Relaxed structures: Pa-3 ZnSe2(100) on P42/mnm NiF2(110)

1 cell of ZnSe2(100) on 2 of NiF2(110), with [001] along [001]; the film is strained by +4.0% and −2.6% in the plane and +0.0% along its normal. The learned potential PET-MAD placed the film on the substrate, for up to three pairs of terminations. DFT then relaxed up to 6 Å on each side of the interface, with the rest of the substrate held and the rest of the film rigid, and the same atoms of each slab alone.

The strained slab of Pa-3 ZnSe2(100) alone (32 Se and 16 Zn atoms), relaxed in r2SCAN+rVV10:
48
Lattice="6.1155 0 0 0 6.5315 0 0 0 38.4" pbc="T T F"
Se 3.504 0.549 7.436
Se 0.446 5.069 7.438
Zn 5.869 0.708 8.467
Zn 2.811 4.912 8.469
Se 2.018 1.847 8.782
Se 5.075 3.771 8.784
Se 5.042 0.433 10.771
Se 1.983 5.189 10.772
Zn 2.638 1.273 11.266
Zn 5.695 4.349 11.266
Se 0.278 1.898 12.046
Se 3.334 3.723 12.048
Se 3.335 0.491 13.809
Se 0.268 5.142 13.809
Zn 5.716 1.176 14.495
Zn 2.656 4.437 14.492
Se 1.983 1.866 15.179
Se 5.051 3.74 15.173
Se 5.054 0.467 16.949
Se 1.985 5.13 16.945
Zn 2.666 1.177 17.633
Zn 5.723 4.432 17.629
Se 0.27 1.871 18.313
Se 3.337 3.754 18.314
Se 3.335 0.491 20.087
Se 0.268 5.142 20.087
Zn 5.716 1.176 20.772
Zn 2.656 4.437 20.77
Se 1.983 1.866 21.456
Se 5.051 3.74 21.451
Se 5.054 0.467 23.227
Se 1.985 5.13 23.222
Zn 2.666 1.177 23.91
Zn 5.723 4.432 23.907
Se 0.27 1.871 24.591
Se 3.337 3.754 24.592
Se 3.334 0.463 26.345
Se 0.28 5.156 26.346
Zn 5.691 1.072 27.141
Zn 2.634 4.543 27.14
Se 1.967 1.91 27.616
Se 5.029 3.705 27.614
Se 5.077 0.487 29.621
Se 2.02 5.125 29.622
Zn 2.798 1.592 29.929
Zn 5.86 4.022 29.928
Se 0.439 1.824 30.929
Se 3.504 3.789 30.927
